Relaxed structures: Fm-3m ZrO2(111) on P-3m1 SnS2(0001)

7 cells of ZrO2(111) on 7 of SnS2(0001), with [3-2-1] along [5-4-10]; the film is strained by +2.0% and +2.0% in the plane and −1.8% along its normal. The learned potential PET-MAD placed the film on the substrate, for up to three pairs of terminations. DFT then relaxed up to 6 Å on each side of the interface, with the rest of the substrate held and the rest of the film rigid, and the same atoms of each slab alone.

The interface (98 O, 56 S, 28 Sn and 49 Zr atoms), relaxed in r2SCAN+rVV10:
231
Lattice="-1.832 9.5192 0 -7.3279 -6.3461 0 0 0 56" pbc="T T F"
S -7.326 -2.113 6.915
S -3.662 -2.113 6.915
S -5.494 1.06 6.915
S -1.83 1.06 6.915
S -7.326 4.234 6.915
S -3.662 4.234 6.915
S -1.83 7.407 6.915
Sn -7.326 -6.343 8.379
Sn -5.494 -3.17 8.379
Sn -7.326 0.003 8.379
Sn -3.662 0.003 8.379
Sn -5.494 3.176 8.379
Sn -1.83 3.176 8.379
Sn -3.662 6.349 8.379
S -7.328 -4.228 9.842
S -5.496 -1.055 9.842
S -1.832 -1.055 9.842
S -7.328 2.118 9.842
S -3.664 2.118 9.842
S -5.496 5.292 9.842
S -1.832 5.292 9.842
S -7.328 -2.115 12.839
S -3.664 -2.115 12.839
S -5.496 1.058 12.839
S -1.832 1.058 12.839
S -7.328 4.231 12.839
S -3.664 4.231 12.839
S -1.832 7.404 12.839
Sn -5.496 -3.173 14.303
Sn -7.328 0 14.303
Sn -3.664 0 14.303
Sn 0 0 14.303
Sn -5.496 3.173 14.303
Sn -1.832 3.173 14.303
Sn -3.664 6.346 14.303
S -7.328 -4.231 15.767
S -5.496 -1.058 15.767
S -1.832 -1.058 15.767
S -7.328 2.115 15.767
S -3.664 2.115 15.767
S -5.496 5.289 15.767
S -1.832 5.289 15.767
S -7.328 -2.115 18.767
S -3.664 -2.115 18.767
S -5.496 1.058 18.767
S -1.832 1.058 18.767
S -7.328 4.231 18.767
S -3.664 4.231 18.767
S -1.832 7.404 18.767
Sn -5.496 -3.173 20.231
Sn -7.328 0 20.231
Sn -3.664 0 20.231
Sn 0 0 20.231
Sn -5.496 3.173 20.231
Sn -1.832 3.173 20.231
Sn -3.664 6.346 20.231
S -7.328 -4.231 21.695
S -5.496 -1.058 21.695
S -1.832 -1.058 21.695
S -7.328 2.115 21.695
S -3.664 2.115 21.695
S -5.496 5.289 21.695
S -1.832 5.289 21.695
S -7.309 -2.125 24.669
S -3.667 -2.119 24.674
S -1.849 1.036 24.669
S -5.507 1.052 24.689
S -7.325 4.221 24.69
S -3.673 4.248 24.668
S -1.833 7.406 24.689
Sn -5.492 -3.179 26.141
Sn -3.672 -0.009 26.141
Sn -1.835 3.168 26.098
Sn -3.669 6.348 26.141
Sn -7.324 -0.007 26.152
Sn -5.499 3.175 26.152
Sn -1.84 9.51 26.153
S -7.354 -4.26 27.585
S -5.491 -1.071 27.617
S -1.847 -1.065 27.618
S -7.33 2.111 27.63
S -3.674 2.144 27.585
S -5.494 5.296 27.617
S -1.801 5.274 27.584
O -3.675 -2.104 30.446
O -7.062 -3.409 30.467
O -6.58 0.17 30.461
O -3.108 1.478 30.471
O -6.021 3.75 30.459
O -2.682 5.13 30.469
O -2.076 8.795 30.46
Zr -7.333 2.126 31.141
Zr -4.996 -3.739 31.206
Zr -7.84 -1.504 31.199
Zr -4.427 -0.144 31.203
Zr -1.064 1.199 31.2
Zr -3.945 3.501 31.199
Zr -3.422 7.084 31.205
O -6.281 -5.392 31.892
O -5.753 -1.788 31.901
O -2.352 -0.468 31.9
O -5.214 1.798 31.894
O -1.84 3.181 31.902
O -4.745 5.452 31.899
O -1.353 6.796 31.892
O -4.982 -3.752 33.313
O -7.846 -1.499 33.298
O -4.442 -0.15 33.31
O -1.059 1.204 33.298
O -7.337 2.124 33.263
O -3.943 3.496 33.298
O -3.424 7.099 33.312
Zr -6.287 -5.437 33.998
Zr -5.765 -1.804 34.02
Zr -2.364 -0.446 34.019
Zr -5.248 1.822 33.998
Zr -1.84 3.183 34.007
Zr -4.72 5.449 34.019
Zr -1.314 6.813 33.997
O -7.081 -3.468 34.708
O -3.672 -2.106 34.724
O -6.551 0.17 34.706
O -3.148 1.526 34.707
O -6.035 3.78 34.707
O -2.62 5.141 34.708
O -2.093 8.768 34.707
O -6.29 -5.431 36.185
O -5.766 -1.805 36.185
O -2.364 -0.445 36.185
O -5.243 1.822 36.185
O -1.84 3.182 36.185
O -4.719 5.448 36.185
O -1.317 6.808 36.185
Zr -7.074 -3.466 36.891
Zr -3.672 -2.106 36.891
Zr -6.551 0.16 36.891
Zr -3.149 1.52 36.891
Zr -6.027 3.787 36.891
Zr -2.625 5.146 36.891
Zr -2.102 8.773 36.891
O -4.981 -3.769 37.597
O -7.859 -1.502 37.597
O -4.457 -0.143 37.597
O -1.055 1.217 37.597
O -7.336 2.124 37.597
O -3.934 3.484 37.597
O -3.41 7.11 37.597
O -7.075 -3.467 39.064
O -3.672 -2.107 39.064
O -6.551 0.16 39.064
O -3.149 1.52 39.064
O -6.028 3.786 39.064
O -2.626 5.146 39.064
O -2.102 8.772 39.064
Zr -4.981 -3.768 39.77
Zr -7.859 -1.502 39.77
Zr -4.457 -0.142 39.77
Zr -1.055 1.218 39.77
Zr -7.336 2.125 39.77
Zr -3.934 3.484 39.77
Zr -3.41 7.111 39.77
O -6.289 -5.431 40.476
O -5.766 -1.805 40.476
O -2.364 -0.445 40.476
O -5.242 1.822 40.476
O -1.84 3.182 40.476
O -4.719 5.448 40.476
O -1.317 6.808 40.476
O -4.981 -3.769 41.943
O -7.86 -1.502 41.943
O -4.457 -0.142 41.943
O -1.055 1.217 41.943
O -7.336 2.124 41.943
O -3.934 3.484 41.943
O -3.411 7.11 41.943
Zr -6.289 -5.43 42.649
Zr -5.766 -1.804 42.649
Zr -2.363 -0.444 42.649
Zr -5.242 1.822 42.649
Zr -1.84 3.182 42.649
Zr -4.719 5.449 42.649
Zr -1.317 6.809 42.649
O -7.074 -3.467 43.356
O -3.672 -2.107 43.356
O -6.551 0.16 43.356
O -3.149 1.519 43.356
O -6.028 3.786 43.356
O -2.625 5.146 43.356
O -2.102 8.772 43.356
O -6.288 -5.433 44.828
O -5.765 -1.806 44.828
O -2.363 -0.446 44.828
O -5.242 1.82 44.828
O -1.839 3.18 44.828
O -4.718 5.446 44.828
O -1.316 6.806 44.828
Zr -7.08 -3.467 45.527
Zr -3.678 -2.107 45.527
Zr -6.557 0.159 45.527
Zr -3.155 1.519 45.527
Zr -6.034 3.786 45.527
Zr -2.631 5.145 45.527
Zr -2.108 8.772 45.527
O -4.979 -3.771 46.246
O -7.858 -1.505 46.246
O -4.456 -0.145 46.246
O -1.054 1.215 46.246
O -7.334 2.122 46.246
O -3.932 3.482 46.246
O -3.409 7.108 46.246
O -7.072 -3.468 47.646
O -3.67 -2.108 47.646
O -6.549 0.159 47.646
O -3.146 1.519 47.646
O -6.025 3.785 47.646
O -2.623 5.145 47.646
O -2.099 8.771 47.646
Zr -4.983 -3.777 48.355
Zr -7.862 -1.511 48.355
Zr -4.46 -0.151 48.355
Zr -1.058 1.209 48.355
Zr -7.339 2.116 48.355
Zr -3.936 3.476 48.355
Zr -3.413 7.102 48.355
O -6.285 -5.429 49.108
O -5.762 -1.802 49.108
O -2.359 -0.442 49.108
O -5.238 1.824 49.108
O -1.836 3.184 49.108
O -4.715 5.45 49.108
O -1.312 6.81 49.108

The strained slab of Fm-3m ZrO2(111) alone (98 O and 49 Zr atoms), relaxed in r2SCAN+rVV10:
147
Lattice="-1.832 9.5192 0 -7.3279 -6.3461 0 0 0 32" pbc="T T F"
O -7.073 -3.466 6.676
O -3.671 -2.106 6.676
O -6.549 0.16 6.676
O -3.147 1.52 6.676
O -6.026 3.787 6.676
O -2.624 5.147 6.676
O -2.1 8.773 6.676
Zr -4.981 -3.768 7.42
Zr -7.86 -1.502 7.42
Zr -4.457 -0.142 7.42
Zr -1.055 1.218 7.42
Zr -7.336 2.125 7.42
Zr -3.934 3.484 7.42
Zr -3.411 7.111 7.42
O -6.288 -5.43 8.124
O -5.765 -1.804 8.124
O -2.362 -0.444 8.124
O -5.241 1.822 8.124
O -1.839 3.182 8.124
O -4.718 5.449 8.124
O -1.316 6.809 8.124
O -4.98 -3.768 9.526
O -7.859 -1.502 9.526
O -4.456 -0.142 9.526
O -1.054 1.218 9.526
O -7.335 2.125 9.526
O -3.933 3.485 9.526
O -3.41 7.111 9.526
Zr -6.289 -5.43 10.237
Zr -5.765 -1.803 10.237
Zr -2.363 -0.443 10.237
Zr -5.242 1.823 10.237
Zr -1.84 3.183 10.237
Zr -4.719 5.45 10.237
Zr -1.316 6.809 10.237
O -7.073 -3.466 10.938
O -3.671 -2.106 10.938
O -6.55 0.161 10.938
O -3.148 1.521 10.938
O -6.027 3.787 10.938
O -2.624 5.147 10.938
O -2.101 8.773 10.938
O -6.288 -5.43 12.414
O -5.765 -1.803 12.414
O -2.363 -0.443 12.414
O -5.242 1.823 12.414
O -1.839 3.183 12.414
O -4.718 5.449 12.414
O -1.316 6.809 12.414
Zr -7.073 -3.465 13.12
Zr -3.671 -2.105 13.12
Zr -6.55 0.162 13.12
Zr -3.147 1.522 13.12
Zr -6.026 3.788 13.12
Zr -2.624 5.148 13.12
Zr -2.101 8.774 13.12
O -4.98 -3.768 13.826
O -7.858 -1.501 13.826
O -4.456 -0.141 13.826
O -1.054 1.219 13.826
O -7.335 2.125 13.826
O -3.933 3.485 13.826
O -3.409 7.111 13.826
O -7.074 -3.465 15.293
O -3.671 -2.105 15.293
O -6.55 0.161 15.293
O -3.148 1.521 15.293
O -6.027 3.787 15.293
O -2.624 5.147 15.293
O -2.101 8.774 15.293
Zr -4.979 -3.767 15.999
Zr -7.858 -1.5 15.999
Zr -4.456 -0.141 15.999
Zr -1.054 1.219 15.999
Zr -7.335 2.126 15.999
Zr -3.933 3.486 15.999
Zr -3.409 7.112 15.999
O -6.288 -5.43 16.705
O -5.765 -1.803 16.705
O -2.362 -0.444 16.705
O -5.241 1.823 16.705
O -1.839 3.183 16.705
O -4.718 5.449 16.705
O -1.316 6.809 16.705
O -4.98 -3.768 18.172
O -7.859 -1.501 18.172
O -4.456 -0.141 18.172
O -1.054 1.219 18.172
O -7.335 2.125 18.172
O -3.933 3.485 18.172
O -3.41 7.112 18.172
Zr -6.288 -5.429 18.878
Zr -5.765 -1.803 18.878
Zr -2.362 -0.443 18.878
Zr -5.241 1.824 18.878
Zr -1.839 3.184 18.878
Zr -4.718 5.45 18.878
Zr -1.315 6.81 18.878
O -7.073 -3.466 19.584
O -3.671 -2.106 19.584
O -6.55 0.161 19.584
O -3.148 1.521 19.584
O -6.027 3.787 19.584
O -2.624 5.147 19.584
O -2.101 8.774 19.584
O -6.287 -5.431 21.056
O -5.764 -1.805 21.056
O -2.362 -0.445 21.056
O -5.24 1.821 21.056
O -1.838 3.181 21.056
O -4.717 5.448 21.056
O -1.315 6.808 21.056
Zr -7.079 -3.466 21.756
Zr -3.677 -2.106 21.756
Zr -6.556 0.16 21.756
Zr -3.154 1.52 21.756
Zr -6.033 3.787 21.756
Zr -2.63 5.147 21.756
Zr -2.107 8.773 21.756
O -4.978 -3.77 22.474
O -7.857 -1.503 22.474
O -4.455 -0.143 22.474
O -1.052 1.216 22.474
O -7.333 2.123 22.474
O -3.931 3.483 22.474
O -3.408 7.109 22.474
O -7.071 -3.466 23.875
O -3.669 -2.106 23.875
O -6.548 0.16 23.875
O -3.145 1.52 23.875
O -6.024 3.787 23.875
O -2.622 5.146 23.875
O -2.098 8.773 23.875
Zr -4.982 -3.776 24.584
Zr -7.861 -1.509 24.584
Zr -4.459 -0.149 24.584
Zr -1.056 1.21 24.584
Zr -7.337 2.117 24.584
Zr -3.935 3.477 24.584
Zr -3.412 7.103 24.584
O -6.284 -5.427 25.336
O -5.761 -1.801 25.336
O -2.358 -0.441 25.336
O -5.237 1.825 25.336
O -1.835 3.185 25.336
O -4.714 5.452 25.336
O -1.311 6.812 25.336
